Relaxed structures from a DFT study of the Zr vacancy on Al-terminated L12 Al3Zr(110)

They can include metastable forms and reference structures, such as a clean host or a free molecule. Learned potentials proposed many of the starting structures, and made any amorphous part.

A slab (Al66Zr17), relaxed in r2SCAN with the first 36 atoms held:
83
Lattice="12.259 0 0 0 11.5579 0 0 0 24" pbc="T T F"
Al 2.043 1.445 6.5
Al 6.13 1.445 6.5
Al 10.216 1.445 6.5
Al 2.043 4.334 6.5
Al 6.13 4.334 6.5
Al 10.216 4.334 6.5
Al 2.043 7.224 6.5
Al 6.13 7.224 6.5
Al 10.216 7.224 6.5
Al 2.043 10.113 6.5
Al 6.13 10.113 6.5
Al 10.216 10.113 6.5
Zr 0 0 7.945
Zr 4.086 0 7.945
Zr 8.173 0 7.945
Al 0 2.889 7.945
Al 4.086 2.889 7.945
Al 8.173 2.889 7.945
Zr 0 5.779 7.945
Zr 4.086 5.779 7.945
Zr 8.173 5.779 7.945
Al 0 8.668 7.945
Al 4.086 8.668 7.945
Al 8.173 8.668 7.945
Al 2.043 1.445 9.389
Al 6.13 1.445 9.389
Al 10.216 1.445 9.389
Al 2.043 4.334 9.389
Al 6.13 4.334 9.389
Al 10.216 4.334 9.389
Al 2.043 7.224 9.389
Al 6.13 7.224 9.389
Al 10.216 7.224 9.389
Al 2.043 10.113 9.389
Al 6.13 10.113 9.389
Al 10.216 10.113 9.389
Al 8.187 -0.001 10.846
Zr 0.008 2.895 10.848
Al 4.098 5.778 10.818
Al 8.175 5.777 10.841
Al 12.254 5.783 10.818
Zr 0.008 8.667 10.829
Al 12.256 0 10.915
Zr 4.077 2.883 10.914
Zr 8.168 2.887 10.879
Zr 4.087 8.671 10.867
Zr 8.167 8.669 10.881
Al 4.062 11.554 10.859
Al 10.275 1.413 12.33
Al 6.115 1.452 12.331
Al 2.029 4.345 12.269
Al 6.145 4.304 12.349
Al 10.227 4.275 12.324
Al 6.144 7.231 12.332
Al 2.034 7.267 12.309
Al 10.236 7.278 12.318
Al 6.116 10.077 12.337
Al 10.289 10.148 12.337
Al 1.974 1.425 12.38
Al 1.965 10.123 12.384
Zr 4.058 5.768 13.637
Zr 12.245 5.776 13.644
Zr 8.254 5.781 13.694
Zr 4.054 11.528 13.723
Zr 8.149 11.555 13.689
Al 0.049 2.817 13.845
Al 4.105 8.623 13.871
Al 0.067 8.749 13.857
Al 4.028 2.882 14.034
Al 8.179 2.874 13.953
Al 8.189 8.685 13.981
Al 0.678 0.135 14.513
Al 1.999 4.399 15.045
Al 10.366 1.389 15.067
Al 6.085 1.51 15.133
Al 10.28 4.178 15.138
Al 6.154 4.346 15.111
Al 6.131 7.235 15.133
Al 10.339 7.388 15.131
Al 10.356 10.177 15.068
Al 1.999 7.242 15.153
Al 6.104 10.021 15.169
Al 2.255 9.833 15.367

A slab (Al66Zr17), relaxed in r2SCAN with the first 36 atoms held:
83
Lattice="12.259 0 0 0 11.5579 0 0 0 24" pbc="T T F"
Al 2.043 1.445 6.5
Al 6.13 1.445 6.5
Al 10.216 1.445 6.5
Al 2.043 4.334 6.5
Al 6.13 4.334 6.5
Al 10.216 4.334 6.5
Al 2.043 7.224 6.5
Al 6.13 7.224 6.5
Al 10.216 7.224 6.5
Al 2.043 10.113 6.5
Al 6.13 10.113 6.5
Al 10.216 10.113 6.5
Zr 0 0 7.945
Zr 4.086 0 7.945
Zr 8.173 0 7.945
Al 0 2.889 7.945
Al 4.086 2.889 7.945
Al 8.173 2.889 7.945
Zr 0 5.779 7.945
Zr 4.086 5.779 7.945
Zr 8.173 5.779 7.945
Al 0 8.668 7.945
Al 4.086 8.668 7.945
Al 8.173 8.668 7.945
Al 2.043 1.445 9.389
Al 6.13 1.445 9.389
Al 10.216 1.445 9.389
Al 2.043 4.334 9.389
Al 6.13 4.334 9.389
Al 10.216 4.334 9.389
Al 2.043 7.224 9.389
Al 6.13 7.224 9.389
Al 10.216 7.224 9.389
Al 2.043 10.113 9.389
Al 6.13 10.113 9.389
Al 10.216 10.113 9.389
Zr 4.098 2.906 10.809
Zr 12.247 2.906 10.809
Al 4.089 5.782 10.824
Al 8.172 5.769 10.837
Al 12.256 5.782 10.824
Al 8.173 11.549 10.843
Al 0.017 0.016 10.889
Al 4.07 0.016 10.889
Zr 8.172 2.885 10.882
Zr 8.173 8.649 10.864
Zr 0.022 8.675 10.895
Zr 4.064 8.675 10.896
Al 2.043 1.437 12.334
Al 6.09 1.443 12.337
Al 10.257 1.442 12.338
Al 2.043 4.28 12.267
Al 6.113 4.283 12.328
Al 10.232 4.283 12.328
Al 2.043 7.207 12.284
Al 6.119 7.228 12.341
Al 10.226 7.228 12.341
Al 6.128 10.077 12.327
Al 10.218 10.078 12.328
Al 2.043 10.197 12.567
Zr 0.037 5.731 13.654
Zr 4.049 5.731 13.653
Zr 8.172 5.725 13.688
Al 4.236 11.428 13.694
Al 12.112 11.428 13.697
Zr 8.172 11.535 13.703
Al 0.063 2.736 13.844
Al 4.024 2.736 13.842
Al 8.172 8.634 13.907
Al 8.171 2.836 13.982
Al 0.023 8.65 13.956
Al 4.062 8.65 13.958
Zr 2.047 0.871 15.048
Al 2.044 3.985 15.082
Al 6.03 4.204 15.119
Al 10.314 4.202 15.119
Al 2.043 7.147 15.054
Al 6.117 7.228 15.137
Al 10.228 7.228 15.138
Al 6.106 10.023 15.147
Al 10.239 10.022 15.148
Al 6.043 1.426 15.168
Al 10.298 1.427 15.167

A slab (Al66Zr17), relaxed in r2SCAN with the first 36 atoms held:
83
Lattice="12.259 0 0 0 11.5579 0 0 0 24" pbc="T T F"
Al 2.043 1.445 6.5
Al 6.13 1.445 6.5
Al 10.216 1.445 6.5
Al 2.043 4.334 6.5
Al 6.13 4.334 6.5
Al 10.216 4.334 6.5
Al 2.043 7.224 6.5
Al 6.13 7.224 6.5
Al 10.216 7.224 6.5
Al 2.043 10.113 6.5
Al 6.13 10.113 6.5
Al 10.216 10.113 6.5
Zr 0 0 7.945
Zr 4.086 0 7.945
Zr 8.173 0 7.945
Al 0 2.889 7.945
Al 4.086 2.889 7.945
Al 8.173 2.889 7.945
Zr 0 5.779 7.945
Zr 4.086 5.779 7.945
Zr 8.173 5.779 7.945
Al 0 8.668 7.945
Al 4.086 8.668 7.945
Al 8.173 8.668 7.945
Al 2.043 1.445 9.389
Al 6.13 1.445 9.389
Al 10.216 1.445 9.389
Al 2.043 4.334 9.389
Al 6.13 4.334 9.389
Al 10.216 4.334 9.389
Al 2.043 7.224 9.389
Al 6.13 7.224 9.389
Al 10.216 7.224 9.389
Al 2.043 10.113 9.389
Al 6.13 10.113 9.389
Al 10.216 10.113 9.389
Al 4.068 0 10.839
Al 8.191 0 10.839
Zr 0 2.893 10.832
Al 0 5.779 10.829
Al 4.088 5.779 10.843
Al 8.171 5.779 10.843
Zr 0 8.665 10.832
Al 0 0 10.904
Zr 4.091 2.892 10.884
Zr 8.168 2.892 10.884
Zr 4.091 8.666 10.883
Zr 8.168 8.666 10.883
Al 1.978 1.417 12.337
Al 10.281 1.417 12.337
Al 6.13 1.476 12.332
Al 2.029 4.291 12.323
Al 6.129 4.328 12.346
Al 10.23 4.292 12.323
Al 6.13 7.23 12.346
Al 2.029 7.266 12.323
Al 10.23 7.266 12.323
Al 1.978 10.141 12.336
Al 6.13 10.082 12.332
Al 10.281 10.141 12.337
Zr 4.094 0 13.677
Zr 8.165 0 13.677
Zr 0 5.779 13.674
Zr 4.03 5.779 13.69
Zr 8.229 5.779 13.69
Al 0 2.803 13.833
Al 0 8.755 13.832
Al 4.066 2.882 13.985
Al 8.193 2.882 13.986
Al 4.066 8.675 13.986
Al 8.193 8.675 13.986
Al 1.96 1.42 15.085
Al 10.299 1.42 15.085
Al 1.948 4.21 15.148
Al 10.311 4.211 15.148
Al 6.13 4.322 15.138
Al 6.13 7.236 15.138
Al 1.948 7.348 15.148
Al 10.311 7.348 15.148
Al 1.96 10.137 15.085
Al 10.299 10.137 15.085
Al 6.129 1.503 15.154
Al 6.13 10.055 15.154
